Relaxed surfaces of Sr8Ti7O24 (P21/c)

Miller indices refer to the conventional cell with roughly a = 31.0 Å, b = 5.6 Å, c = 5.5 Å, beta = 93.7°. A slab's termination, or an adsorbate's site, needn't be the most stable one. Unless it was free, the lattice is the bulk crystal's, which may come from another functional.

A (311) slab (144 O, 48 Sr and 42 Ti atoms), relaxed in r2SCAN+U with the first 102 atoms held:
234
Lattice="7.8396 0 0 -2.5496 33.5793 0 0 0 28.2168" pbc="T T F"
O 3.869 11.13 11.798
O 6.039 20.088 11.932
O 5.383 29.691 11.924
O 1.938 6.574 11.957
O -0.139 17.299 11.984
Sr -0.566 25.38 12.046
Ti -0.049 6.653 12.054
Ti 3.869 6.654 12.053
O 5.858 6.753 12.101
Sr 3.359 25.378 12.051
O 3.934 2.207 12.263
O -0.056 2.407 12.348
O 4.178 17.143 12.348
O 4.991 21.05 12.264
O 3.31 31.44 12.51
Sr 1.895 12.814 12.565
Sr 5.81 12.816 12.561
O 1.468 20.895 12.628
Ti 1.378 31.54 12.557
Ti 5.299 31.54 12.559
O 3.786 8.502 12.688
O 3.129 18.106 12.679
O -0.609 31.62 12.654
O 5.299 27.064 12.813
O 0.093 8.414 12.895
O 1.341 27.282 12.904
Sr 1.93 4.097 13.078
Sr 5.851 4.096 13.079
O -0.631 22.692 13.073
Ti 1.419 22.857 13.09
Ti 5.335 22.859 13.088
O 3.342 22.928 13.163
O 5.164 33.366 13.246
O 3.879 14.494 13.256
O -0.032 14.747 13.306
O -0.063 17.821 13.346
O 1.463 33.281 13.446
O 5.859 10.149 13.496
Ti -0.064 10.232 13.593
Ti 3.858 10.231 13.596
O 1.941 10.351 13.624
Sr -0.573 28.976 13.596
Sr 3.344 28.977 13.594
O 0.014 5.793 13.787
O 1.237 24.658 13.788
O 3.872 5.997 13.874
O 1.946 1.452 14.033
O 5.4 24.563 14.012
Ti -0.014 1.538 14.108
Ti 3.906 1.538 14.108
Sr 1.863 16.498 14.115
Sr -0.568 20.176 14.058
Sr 3.4 20.157 14.102
O 5.866 1.624 14.183
O -0.138 12.093 14.205
Sr 5.83 16.48 14.158
O 1.391 30.658 14.343
O 4.025 11.997 14.428
O 5.248 30.862 14.43
Sr 1.918 7.679 14.623
Sr 5.836 7.679 14.621
O 3.321 26.305 14.593
Ti 1.405 26.424 14.621
Ti 5.327 26.423 14.624
O -0.596 26.506 14.721
O 3.799 3.375 14.771
O 5.325 18.834 14.871
O 5.294 21.908 14.911
O 0.098 3.289 14.971
O 1.384 22.161 14.961
O 1.921 13.727 15.054
Ti -0.073 13.797 15.129
Ti 3.844 13.798 15.126
O 5.894 13.963 15.144
Sr -0.589 32.559 15.138
Sr 3.332 32.559 15.139
O 3.922 9.374 15.313
O 5.17 28.242 15.321
O -0.037 9.591 15.404
O 2.133 18.55 15.538
O 1.477 28.153 15.529
O 5.871 5.036 15.563
O 3.794 15.761 15.589
Ti -0.037 5.116 15.658
Ti 3.884 5.115 15.66
O 1.952 5.215 15.707
Sr -0.547 23.84 15.656
Sr 3.368 23.841 15.652
O 0.028 0.669 15.868
O 1.085 19.512 15.869
O 3.878 0.869 15.954
O 0.272 15.605 15.953
O -0.596 29.902 16.115
Sr 1.904 11.278 16.166
Sr 5.828 11.276 16.17
O 5.402 19.357 16.233
Ti 1.393 30.002 16.164
Ti 5.311 30.002 16.163
O -0.12 6.964 16.293
O -0.777 16.568 16.285
O 3.325 30.082 16.26
O 1.393 25.526 16.418
O 1.399 25.48 7.885
O 5.327 25.464 7.887
O -0.017 6.358 8.013
O 5.743 8.089 8.238
O 2.079 8.101 8.29
Ti -0.079 8.041 8.475
Ti 3.893 8.367 8.631
Sr -0.548 26.792 8.563
Sr 3.349 26.787 8.565
O 1.41 22.594 8.796
O 3.873 4.236 8.904
O 5.377 22.574 8.914
O -0.028 10.105 9.054
O 1.406 28.715 9.235
Ti 1.408 24.316 9.278
Ti 5.335 24.323 9.316
O 5.269 28.813 9.283
Sr 1.892 5.633 9.447
Sr 5.865 5.611 9.413
O 3.928 9.97 9.388
O 3.36 24.409 9.608
O -0.549 24.47 9.64
O -0.199 19.308 9.685
O 3.706 19.29 9.739
O 0.032 1.263 9.946
Ti -0.108 11.641 9.992
O 1.982 11.807 9.971
O 5.855 11.84 10.022
Sr 3.392 21.734 10.006
O 3.935 7.287 10.108
Ti 3.817 11.81 10.129
Sr -0.481 21.758 10.129
Sr -0.608 30.45 10.186
Sr 3.349 30.435 10.168
O -0.062 7.713 10.275
O 5.257 26.191 10.325
O 5.843 3.047 10.394
Ti 3.908 3.339 10.432
O 1.442 26.146 10.445
O 1.946 3.151 10.503
Sr 1.781 18.209 10.498
Sr 5.669 18.242 10.473
Ti -0.028 2.856 10.577
O 3.863 13.645 10.694
O 0.028 13.599 10.834
O 5.301 32.065 10.781
O 1.329 32.353 10.824
Ti 1.382 27.968 10.925
Ti 5.304 27.979 10.933
O -0.101 5.021 10.984
Sr 5.855 9.245 11.045
Sr 1.862 9.254 11.007
O -0.583 27.931 11.003
O 3.337 28.051 11.112
O 1.5 20.46 11.321
O 5.831 15.485 11.381
O 1.979 15.626 11.428
O 1.375 23.403 11.382
O 5.308 23.659 11.441
Sr 1.919 0.42 11.522
Sr 5.883 0.416 11.501
O 4.003 4.859 11.454
Ti -0.08 15.225 11.584
Ti 3.853 15.234 11.603
O -0.009 10.916 11.676
O 1.267 29.775 11.786
O 3.995 6.88 16.43
O 5.272 25.739 16.541
Ti 1.409 21.422 16.614
Ti 5.342 21.431 16.633
Sr 1.929 2.66 16.716
Sr 5.893 2.656 16.695
O -0.046 12.996 16.776
O 3.888 13.252 16.835
O 3.283 21.03 16.789
O -0.569 21.171 16.836
O 1.26 31.796 16.763
O 3.763 16.196 16.896
O 1.926 8.604 17.105
O 5.846 8.725 17.214
Sr -0.593 27.411 17.172
Sr 3.401 27.401 17.21
O 5.363 31.635 17.233
Ti -0.041 8.677 17.284
Ti 3.88 8.688 17.292
O 3.933 4.302 17.393
O -0.039 4.59 17.436
O 5.234 23.056 17.383
O 1.4 23.011 17.523
Ti 0 0.22 17.64
Sr -0.407 18.413 17.744
Sr 3.482 18.447 17.719
O 3.316 33.504 17.714
O 1.969 0.029 17.823
O 3.82 10.509 17.771
Ti 1.355 33.317 17.785
O 0.005 10.465 17.891
O 5.325 28.943 17.942
Sr 1.914 6.22 18.049
Sr 5.87 6.206 18.031
Sr 5.744 14.897 18.088
Ti 1.446 24.845 18.088
O 1.327 29.369 18.109
Sr 1.87 14.921 18.211
O -0.592 24.815 18.195
O 3.28 24.848 18.246
Ti 5.371 25.014 18.225
O -0.059 1.813 18.27
O 5.462 17.347 18.532
O 1.556 17.365 18.478
O 1.903 12.246 18.609
O 5.812 12.186 18.577
O 1.335 26.685 18.829
Sr -0.603 31.044 18.804
Sr 3.37 31.022 18.77
O -0.007 7.842 18.934
Ti -0.072 12.332 18.901
Ti 3.855 12.339 18.939
O 3.856 7.94 18.982
O 5.291 26.551 19.163
O -0.115 14.081 19.303
O 1.39 32.419 19.313
O 3.852 14.061 19.421
Ti 1.369 28.288 19.586
Sr 1.913 9.868 19.652
Sr 5.811 9.864 19.654
Ti 5.341 28.615 19.741
O 3.184 28.555 19.927
O -0.481 28.566 19.979
O 5.279 30.297 20.203
O -0.065 11.191 20.33
O 3.863 11.175 20.332

A (21-1) slab (144 O, 48 Sr and 42 Ti atoms), relaxed in r2SCAN+U with the first 82 atoms held:
234
Lattice="7.8396 0 0 1.4392 31.5471 0 0 0 26.8689" pbc="T T F"
O 3.962 0.293 11.538
O 7.811 0.506 11.494
O 5.226 21.983 11.473
O 7.987 10.362 11.558
O 1.55 22.032 11.711
O 1.98 8.313 11.849
O 5.902 8.551 11.839
Ti 3.897 8.437 11.881
Ti 7.819 8.437 11.884
O 5.38 17.024 11.852
Ti 1.485 20.106 11.926
Ti 5.408 20.106 11.929
O 7.331 20.206 11.949
Sr 3.415 30.036 11.905
Sr 7.334 30.036 11.904
O 3.358 19.961 12.009
O 7.747 6.5 12.126
O 4.054 6.546 12.348
O 1.14 18.151 12.284
O 1.473 28.022 12.338
O 5.331 28.239 12.292
O 5.899 4.499 12.629
O 1.98 4.729 12.645
Sr 1.918 14.675 12.566
Sr 5.885 14.685 12.613
O 2.188 17.172 12.562
Ti 3.912 4.62 12.663
Ti 7.83 4.62 12.662
O 5.457 18.231 12.671
Sr 3.427 26.214 12.684
Sr 7.349 26.215 12.686
O 3.827 2.684 12.928
O 7.863 12.776 12.903
O 3.934 12.54 13.006
O 0.126 2.728 13.142
O 5.382 24.198 13.136
O 1.423 24.428 13.086
O 1.974 0.684 13.422
Ti 3.934 0.798 13.434
Ti 7.853 0.798 13.434
O 5.894 0.912 13.447
Sr 1.95 10.766 13.4
Sr 5.865 10.765 13.395
Sr 3.442 22.378 13.474
Sr 7.356 22.377 13.469
O 3.924 8.945 13.733
O 9.181 30.415 13.727
O 7.883 8.715 13.783
O 5.372 20.604 13.862
O 5.479 30.459 13.94
O 1.443 20.368 13.966
Sr 1.957 6.929 14.183
Sr 5.879 6.929 14.185
O 3.85 14.912 14.198
O 7.327 28.414 14.224
Ti 1.476 28.524 14.207
Ti 5.394 28.523 14.205
O 3.407 28.644 14.24
O 7.118 15.972 14.307
Sr 3.421 18.459 14.256
Sr 7.388 18.468 14.303
O 7.833 5.122 14.531
O 5.253 26.598 14.521
O 3.975 4.904 14.577
O 8.166 14.993 14.585
O 1.559 26.644 14.742
O 1.976 12.938 14.92
Ti 3.899 13.037 14.94
Ti 7.822 13.038 14.943
O 5.949 13.182 14.859
Sr 1.973 3.107 14.965
Sr 5.891 3.107 14.964
O 3.926 16.119 15.017
O 3.404 24.592 15.03
Ti 1.487 24.706 14.985
Ti 5.41 24.707 14.988
O 7.326 24.831 15.02
O 7.757 11.111 15.158
O 3.905 1.304 15.331
O 1.32 22.781 15.311
O 0.056 1.091 15.375
O 4.081 11.16 15.395
O 1.402 17.18 7.523
O 2.556 20.07 7.584
O 1.454 30.743 7.762
O 1.782 7.795 7.859
O 5.976 7.788 7.854
O 3.884 9.498 7.893
O 4.458 17.775 7.978
O 5.244 21.018 7.983
Ti 3.991 7.77 8.087
O 7.381 19.41 8.117
Ti 7.838 7.44 8.186
Ti 1.372 18.984 8.184
Ti 5.542 19.339 8.233
O 3.925 5.677 8.285
Sr 3.267 29.195 8.3
Sr 7.456 29.197 8.293
O 5.378 27.145 8.49
O 1.439 27.368 8.473
O 7.854 5.728 8.628
O 5.516 17.03 8.699
O 1.978 3.805 8.826
Sr 1.858 13.559 8.764
O 5.929 3.824 8.86
Ti 3.851 3.945 8.887
Ti 7.784 3.739 8.961
O 1.524 17.185 8.984
Sr 3.402 25.453 9.024
Sr 7.305 25.456 9.041
O 7.851 1.895 9.105
Sr 5.499 14.512 9.13
O 7.994 11.66 9.175
O 3.993 12.439 9.17
O 5.381 23.755 9.247
Ti 0.006 0.013 9.347
O 3.953 1.905 9.297
O 1.425 23.459 9.258
Sr 5.791 10.141 9.403
Sr 3.318 21.607 9.404
Sr 1.956 9.9 9.497
Sr 7.242 21.701 9.545
O 7.279 31.411 9.536
O 5.34 29.615 9.648
O 3.458 31.46 9.568
Ti 3.932 0.123 9.714
O 7.818 8.224 9.835
O 3.938 7.823 9.928
O 7.729 14.069 10.023
O 1.464 19.751 10.023
O 3.216 15.126 10.082
O 5.35 19.445 10.12
O 1.483 29.609 10.128
Sr 1.985 6.084 10.327
Sr 5.828 6.087 10.333
Ti 5.37 27.707 10.27
Sr 3.497 17.636 10.433
Sr 7.313 17.711 10.45
Ti 1.443 27.712 10.362
O 3.416 27.662 10.378
O 7.317 27.78 10.395
O 3.909 4.349 10.68
O 1.36 25.794 10.72
O 7.881 4.061 10.752
O 7.362 15.277 10.77
O 5.445 25.868 10.919
Ti 7.788 12.161 10.994
Ti 3.868 12.257 11.014
O 1.987 12.466 11.016
Sr 1.899 2.233 11.064
Sr 5.92 2.249 11.082
O 5.9 12.202 11.078
O 4.013 14.39 11.074
Ti 1.44 23.861 11.087
Ti 5.34 23.897 11.072
O 3.823 10.324 11.194
O 7.319 23.813 11.174
O 3.398 24.038 11.15
O 5.908 9.106 15.719
O 1.987 9.331 15.695
O 5.484 22.819 15.675
Ti 3.966 9.246 15.797
Ti 7.866 9.282 15.782
O 5.293 18.754 15.795
O 3.406 20.941 15.791
Sr 3.386 30.894 15.787
Sr 7.408 30.91 15.805
O 3.861 7.275 15.95
O 7.319 20.677 15.852
Ti 5.439 20.887 15.855
Ti 1.518 20.982 15.875
O 7.946 7.349 16.149
O 1.944 17.866 16.099
O 1.426 29.082 16.116
O 5.398 28.794 16.189
Sr 1.993 15.432 16.419
Sr 5.809 15.508 16.436
O 1.99 5.364 16.474
Ti 7.863 5.431 16.507
O 5.891 5.481 16.491
Sr 3.479 27.056 16.536
Sr 7.321 27.059 16.542
Ti 3.936 5.437 16.599
O 7.824 3.534 16.741
O 3.957 13.698 16.749
O 7.843 13.392 16.846
O 6.091 18.017 16.787
O 1.577 19.074 16.846
O 5.368 25.321 16.94
O 1.489 24.919 17.034
Ti 3.936 1.473 17.155
O 3.966 3.528 17.221
O 2.028 1.732 17.333
O 5.849 1.683 17.301
Sr 2.064 11.442 17.324
Sr 7.351 23.243 17.372
Ti 7.861 1.583 17.522
Sr 5.988 11.536 17.464
Sr 3.515 23.002 17.466
O 3.925 9.389 17.622
O 7.882 9.684 17.611
O 5.354 31.238 17.572
Sr 3.807 18.632 17.738
O 5.313 20.705 17.699
O 1.312 21.484 17.693
Sr 2.001 7.687 17.828
Sr 5.904 7.69 17.845
O 1.456 31.248 17.764
O 7.783 15.958 17.884
Ti 1.522 29.404 17.908
Ti 5.455 29.198 17.982
O 3.378 29.319 18.009
O 7.328 29.338 18.043
Sr 7.448 19.584 18.105
O 3.79 16.113 18.17
O 1.453 27.415 18.241
O 7.867 5.776 18.396
O 3.928 5.998 18.379
Sr 1.851 3.946 18.576
Sr 6.039 3.948 18.569
Ti 3.765 13.805 18.636
O 5.381 27.466 18.584
Ti 7.934 14.159 18.685
Ti 1.468 25.704 18.683
O 1.925 13.733 18.752
Ti 5.315 25.373 18.782
O 4.062 12.125 18.886
O 4.848 15.368 18.891
O 5.423 23.645 18.976
O 7.524 25.348 19.01
O 3.331 25.355 19.015
O 7.852 2.4 19.106
O 6.75 13.073 19.285
O 7.904 15.964 19.346

A (21-1) slab (144 O, 48 Sr and 42 Ti atoms), relaxed in r2SCAN+U with the first 112 atoms held:
234
Lattice="7.8396 0 0 1.4392 31.5471 0 0 0 29.2241" pbc="T T F"
O 3.975 4.904 11.916
O 8.166 14.993 11.925
O 1.559 26.644 12.082
O 5.949 13.182 12.199
Sr 1.973 3.107 12.305
Sr 5.891 3.107 12.304
O 1.976 12.938 12.26
Ti 3.899 13.037 12.279
Ti 7.822 13.038 12.282
Ti 1.487 24.706 12.325
Ti 5.41 24.707 12.328
O 3.926 16.119 12.357
O 3.404 24.592 12.37
O 7.326 24.831 12.36
O 7.757 11.111 12.498
O 0.056 1.091 12.715
O 3.905 1.304 12.671
O 4.081 11.16 12.735
O 1.32 22.781 12.651
O 5.483 22.83 12.889
O 5.914 9.111 13.026
O 1.996 9.349 13.016
O 1.474 17.822 13.029
Ti 3.913 9.235 13.061
Ti 7.83 9.235 13.059
Ti 1.502 20.904 13.107
Ti 5.418 20.904 13.104
O 3.425 21.004 13.126
Sr 3.428 30.834 13.081
Sr 7.349 30.834 13.082
O 7.291 20.759 13.187
O 3.841 7.298 13.304
O 7.987 7.344 13.525
O 5.074 18.949 13.461
O 5.407 28.82 13.515
O 1.425 29.037 13.47
Sr 5.852 15.473 13.744
O 6.122 17.97 13.739
O 1.993 5.298 13.807
Ti 3.924 5.418 13.839
Ti 7.846 5.418 13.841
O 5.913 5.527 13.822
Sr 1.979 15.483 13.79
O 1.551 19.029 13.849
Sr 3.443 27.013 13.863
Sr 7.361 27.012 13.861
O 7.761 3.482 14.106
O 3.957 13.574 14.081
O 7.868 13.338 14.184
O 4.059 3.526 14.319
O 1.476 24.996 14.313
O 5.357 25.227 14.264
O 5.907 1.483 14.6
Ti 3.947 1.596 14.612
Ti 7.867 1.596 14.612
O 1.988 1.71 14.624
Sr 1.959 11.563 14.573
Sr 5.884 11.564 14.577
Sr 3.45 23.176 14.647
Sr 7.375 23.177 14.651
O 7.858 9.743 14.911
O 5.275 31.213 14.905
O 3.977 9.513 14.961
O 1.466 21.402 15.04
O 5.377 21.166 15.143
O 1.573 31.257 15.118
Sr 1.973 7.727 15.363
Sr 5.891 7.727 15.361
O 7.783 15.71 15.375
Sr 7.355 19.257 15.434
O 3.421 29.212 15.402
Ti 1.488 29.321 15.383
Ti 5.41 29.322 15.385
O 7.341 29.442 15.417
O 3.212 16.77 15.485
Sr 3.482 19.266 15.48
O 3.927 5.92 15.709
O 1.347 27.396 15.699
O 7.909 5.703 15.754
O 4.26 15.791 15.763
O 5.493 27.442 15.92
O 2.043 13.981 16.037
Sr 1.985 3.905 16.142
Sr 5.906 3.905 16.143
O 5.909 13.736 16.098
Ti 3.916 13.836 16.12
Ti 7.832 13.835 16.117
O 7.86 16.917 16.195
O 7.338 25.39 16.208
Ti 1.504 25.505 16.165
Ti 5.421 25.504 16.163
O 3.42 25.629 16.198
O 3.851 11.909 16.335
O 7.839 2.102 16.509
O 5.253 23.579 16.489
O 3.989 1.889 16.553
O 8.014 11.959 16.573
O 1.577 23.628 16.726
Sr 2.003 0.085 16.92
Sr 5.922 0.085 16.919
O 2.008 9.909 16.864
Ti 3.924 10.033 16.896
Ti 7.847 10.033 16.899
O 5.93 10.148 16.854
O 5.408 18.62 16.867
Ti 1.512 21.702 16.942
Ti 5.435 21.702 16.945
O 3.385 21.557 17.025
O 7.358 21.802 16.964
O 7.775 8.096 17.142
O 1.168 19.747 17.299
O 5.359 29.835 17.308
O 8.215 14.039 7.699
O 7.5 15.083 8.227
O 1.967 12.117 8.369
O 5.953 12.352 8.365
O 3.8 14.196 8.362
Ti 7.791 12.23 8.542
Ti 3.789 12.458 8.519
O 4.008 10.266 8.722
O 7.845 0.36 8.836
Sr 1.979 2.098 8.766
Sr 5.907 2.099 8.762
O 3.963 0.285 8.871
O 7.823 10.328 8.936
O 5.939 8.346 9.228
O 1.986 8.391 9.199
Ti 7.812 8.494 9.306
Ti 3.887 8.589 9.252
O 7.886 6.432 9.43
Sr 3.431 29.985 9.442
Sr 7.311 29.988 9.447
O 5.359 28.213 9.632
O 2.002 4.413 9.748
O 5.894 4.403 9.723
O 3.947 6.459 9.686
Sr 1.784 15.15 9.698
O 1.489 28.049 9.674
Sr 5.744 14.484 9.88
Ti 7.861 4.758 10.018
O 3.932 2.64 10.144
Ti 3.944 4.737 10.094
O 7.881 2.658 10.208
O 7.845 12.794 10.247
O 1.705 17.444 10.192
Sr 3.391 26.191 10.224
Sr 7.362 26.183 10.222
O 3.972 12.475 10.372
O 1.445 24.481 10.429
O 5.389 24.289 10.472
Sr 5.829 10.763 10.649
Sr 1.959 10.812 10.667
O 1.981 0.712 10.776
Ti 7.857 0.733 10.758
Ti 3.945 0.752 10.771
O 5.904 0.805 10.815
Sr 7.309 22.333 11.024
Sr 3.462 22.365 11.017
O 7.878 8.661 11.112
O 3.936 8.904 11.066
O 1.395 30.404 11.093
O 5.365 20.732 11.206
O 1.454 20.484 11.302
O 5.445 30.445 11.251
Sr 7.665 18.341 11.416
Sr 1.989 7.043 11.504
Sr 5.851 7.031 11.513
O 3.775 14.939 11.493
O 7.071 15.881 11.503
Sr 3.303 18.471 11.545
O 7.339 28.43 11.541
Ti 1.466 28.484 11.532
Ti 5.377 28.476 11.526
O 3.42 28.609 11.564
O 7.846 5.049 11.783
O 5.267 26.611 11.882
O 4.05 8.175 17.244
O 1.485 29.632 17.319
O 5.905 6.173 17.604
O 1.987 6.293 17.607
Sr 6.031 16.198 17.705
O 2.259 18.854 17.72
O 5.488 19.792 17.73
Sr 1.696 16.327 17.784
Sr 3.492 27.827 17.82
Sr 7.352 27.826 17.824
Ti 3.947 6.159 17.909
Ti 7.86 6.168 17.922
O 7.868 14.371 17.881
O 3.903 4.192 18.01
O 3.973 14.103 17.982
O 5.401 25.85 18.122
O 1.45 26.035 18.089
O 7.879 4.218 18.166
Sr 2.029 12.253 18.235
Sr 5.869 12.253 18.239
Ti 7.926 2.387 18.343
O 1.957 2.297 18.372
Ti 4.015 2.338 18.36
O 5.884 2.334 18.424
Sr 3.476 24.017 18.609
Sr 7.391 23.97 18.59
O 7.834 0.433 18.749
O 7.893 10.431 18.745
O 3.946 10.598 18.711
O 5.362 22.228 18.81
O 3.922 0.491 18.946
O 1.495 21.987 18.912
Sr 1.979 8.42 19.032
Sr 5.911 8.422 19.022
O 7.639 17.418 18.995
Ti 1.523 30.113 19.104
Ti 5.44 30.107 19.136
O 3.391 30.128 19.2
O 7.329 30.119 19.167
Sr 3.49 20.325 19.363
O 3.95 6.914 19.498
O 7.861 6.958 19.493
Sr 7.442 19.783 19.455
O 5.371 28.257 19.569
O 1.449 28.246 19.694
Ti 5.448 26.208 19.942
Ti 1.513 26.347 19.894
O 3.402 26.336 19.982
O 7.349 26.339 20.003
O 1.476 24.404 20.322
O 5.39 24.475 20.445
Ti 5.498 22.304 20.673
O 3.436 22.475 20.748
O 7.366 22.491 20.741
Ti 1.531 22.566 20.715
O 5.44 20.55 20.84
O 1.503 20.456 21.198
O 1.463 21.286 22.266

A (111) slab (144 O, 48 Sr and 42 Ti atoms), relaxed in r2SCAN+U with the first 83 atoms held:
234
Lattice="7.8396 0 0 -2.522 31.3439 0 0 0 26.799" pbc="T T F"
Sr 3.427 17.451 11.374
O 1.286 29.441 11.364
Sr 1.922 9.951 11.567
Sr 5.837 9.952 11.563
O 5.424 29.404 11.579
O 1.411 19.599 11.749
O 3.358 31.243 11.748
Ti 0 0 11.801
Ti 3.92 0 11.801
O -0.004 12.003 11.844
O 5.322 19.341 11.758
O 1.96 0.101 11.854
O 3.906 11.745 11.853
O -0.107 1.94 12.023
Sr -0.52 21.392 12.039
Sr 3.395 21.393 12.034
O 4.032 1.903 12.237
Sr 1.89 13.893 12.228
Sr 5.858 13.885 12.275
O 1.965 3.738 12.411
O 5.353 16.34 12.426
O 1.421 23.208 12.393
O 5.302 23.441 12.431
Ti -0.022 3.838 12.488
Ti 3.897 3.838 12.486
O 5.886 3.947 12.51
O 3.813 5.783 12.679
Sr -0.534 25.25 12.713
Sr 3.388 25.249 12.715
O 0.12 5.745 12.901
O 5.886 7.572 13.086
O 2.161 16.217 13.141
O 5.352 27.058 13.055
O 1.37 27.277 13.093
Ti -0.037 7.675 13.162
Ti 3.885 7.675 13.164
O 1.969 7.798 13.164
O 1.112 17.23 13.242
O -0.11 9.626 13.329
Sr -0.546 29.091 13.393
Sr 3.372 29.091 13.391
O 4.053 9.585 13.568
O 5.429 17.162 13.632
Ti 1.457 19.179 13.628
Ti 5.38 19.179 13.631
O 3.33 19.014 13.652
O -0.537 19.264 13.685
O 1.44 30.903 13.714
O 1.948 11.413 13.779
Ti -0.045 11.497 13.837
Ti 3.871 11.498 13.834
O 5.921 11.663 13.813
O 3.822 13.514 13.832
O 5.289 31.117 13.751
O 5.198 21.092 13.896
Sr 1.958 1.586 14.072
Sr 5.879 1.585 14.073
O 1.522 21.05 14.135
O 0.299 13.447 14.222
O -0.749 14.46 14.324
O -0.557 22.879 14.3
Ti 1.448 23.001 14.302
Ti 5.366 23.002 14.3
O 0.042 3.4 14.371
O 3.899 3.618 14.409
O 3.365 23.105 14.378
O 1.291 24.932 14.563
Sr 5.863 5.427 14.749
Sr 1.946 5.427 14.751
O 5.438 24.893 14.786
O 3.949 7.235 15.033
O 3.898 14.336 15.038
O 3.366 26.73 14.954
Ti 1.433 26.839 14.977
Ti 5.355 26.838 14.978
O -0.009 7.468 15.071
O -0.554 26.938 15.053
Sr -0.479 16.783 15.236
Sr 3.393 16.791 15.19
O 5.22 28.774 15.227
Sr 1.931 9.284 15.425
Sr 5.856 9.284 15.43
O 1.518 28.737 15.441
O 1.852 0.562 7.74
O 6.051 0.561 7.805
O 1.42 30.191 7.791
Sr 1.895 11.01 7.947
Sr 5.828 10.952 7.945
O 1.466 20.459 7.907
O 5.377 20.515 7.915
Ti 3.834 0.551 7.984
O -0.057 12.496 8.048
Ti 0 0.898 8.104
O 3.931 2.674 8.127
O 3.906 12.664 8.066
Sr -0.497 21.981 8.32
Sr 3.411 21.988 8.306
O 2.432 17.172 8.408
O 0.019 2.633 8.514
Sr 4.382 15.633 8.491
O 5.367 23.934 8.515
O 1.958 4.565 8.646
O 5.911 4.555 8.61
O 1.4 24.09 8.556
Ti 3.839 4.402 8.664
Ti -0.081 4.616 8.756
O -0.032 6.515 8.788
Sr 0.62 15.646 8.755
O 6.413 16.864 8.922
O 3.922 6.486 9.007
O 1.914 8.496 8.969
O 5.844 8.562 9.01
Sr -0.523 25.821 9.04
Sr 3.33 25.834 9.052
O 1.421 27.599 9.213
O 5.31 27.933 9.192
Ti -0.001 8.307 9.322
Ti 3.895 8.294 9.32
O 3.809 10.315 9.298
O -0.001 10.278 9.472
O 1.619 17.723 9.531
O 5.322 17.696 9.465
Ti 1.491 19.8 9.535
Ti 5.385 19.829 9.531
Sr -0.495 29.606 9.484
Sr 3.271 29.648 9.47
O 0.062 0.158 9.766
O 3.87 0.531 9.836
O -0.518 19.753 9.78
O 3.432 19.871 9.811
Ti -0.079 12.294 9.911
Ti 3.873 12.292 9.876
O 5.8 12.066 10.021
O 1.904 12.306 10.009
O 1.374 21.752 10.12
Sr 1.97 2.269 10.237
Sr 5.8 2.266 10.182
O -0.599 14.205 10.195
O 2.912 15.143 10.274
O 5.429 21.714 10.262
Ti 1.428 23.611 10.373
O 3.387 23.591 10.421
Ti 5.348 23.632 10.35
O 3.939 4.085 10.476
O -0.03 4.406 10.549
O 4.025 14.211 10.512
O -0.539 23.735 10.495
O 5.251 25.6 10.7
Sr 1.964 6.062 10.852
Sr 5.797 6.066 10.859
O 1.503 25.535 10.945
Ti 5.324 27.524 11.025
O 0.015 7.97 11.09
O 3.89 8.178 11.13
O 0.056 15.141 11.12
O -0.557 27.4 11.078
Ti 1.406 27.466 11.059
O 3.367 27.579 11.149
Sr -0.604 17.672 11.287
O 1.319 18.617 15.597
O 5.425 18.692 15.627
O -0.553 30.592 15.644
O 0.006 11.155 15.718
O 3.918 11.35 15.722
Ti 1.414 30.726 15.745
O 3.371 30.778 15.728
Ti 5.337 30.666 15.778
O 3.837 1.297 15.858
Sr -0.464 20.681 15.925
Sr 3.383 20.676 15.941
O 0.099 1.23 16.1
Sr 5.869 13.084 16.069
Sr 1.913 13.073 16.157
O 5.347 22.39 16.24
O 5.888 3.096 16.289
O 1.405 22.717 16.323
O 1.964 3.24 16.387
Ti 3.928 3.238 16.433
Ti 0.006 3.207 16.454
O -0.057 5.112 16.521
Sr 3.357 24.558 16.549
Sr -0.46 24.553 16.608
O 3.993 5.085 16.682
O 1.97 6.98 16.939
O 5.883 7.061 16.977
O 1.455 26.276 16.956
O 5.274 26.646 17.029
Ti -0.008 7.01 17.218
O 1.599 16.222 17.168
Ti 3.926 7.09 17.255
O 3.91 9.131 17.295
O 5.164 16.003 17.261
O 3.384 18.425 17.306
Sr -0.452 28.54 17.313
Sr 3.317 28.574 17.303
O 0.039 9.04 17.384
Ti 1.489 18.505 17.435
O -0.582 18.004 17.528
Ti 5.354 18.455 17.473
Ti -0.039 10.78 17.55
Ti 3.848 10.932 17.638
O 5.973 11.032 17.627
O 1.933 11.058 17.621
O 5.346 30.238 17.607
O 1.387 30.574 17.591
O 4.016 13.005 17.725
O -0.051 13.367 17.686
Sr 2.021 1.015 17.755
Sr 5.869 1.024 17.764
O 1.328 20.257 17.798
O 5.423 20.2 17.937
Ti 5.409 22.19 18.02
Ti 1.495 22.392 18.127
O 3.955 2.746 18.245
O 3.378 22.148 18.164
O -0.595 22.236 18.185
O -0.034 2.898 18.282
O 5.293 24.148 18.262
Sr 1.98 4.889 18.473
Sr 5.873 4.879 18.478
O 1.088 13.811 18.521
Sr -0.494 15.665 18.563
O 5.091 16.684 18.598
O 1.637 16.789 18.553
O 1.428 24.103 18.657
Ti 5.331 25.896 18.679
O 0.009 6.328 18.84
Sr 3.235 14.973 18.793
Ti 1.49 26.264 18.803
O 3.918 6.424 18.88
O 3.964 12.367 19.042
O -0.707 26.207 18.976
O 3.484 26.234 19.045
O 1.392 27.962 19
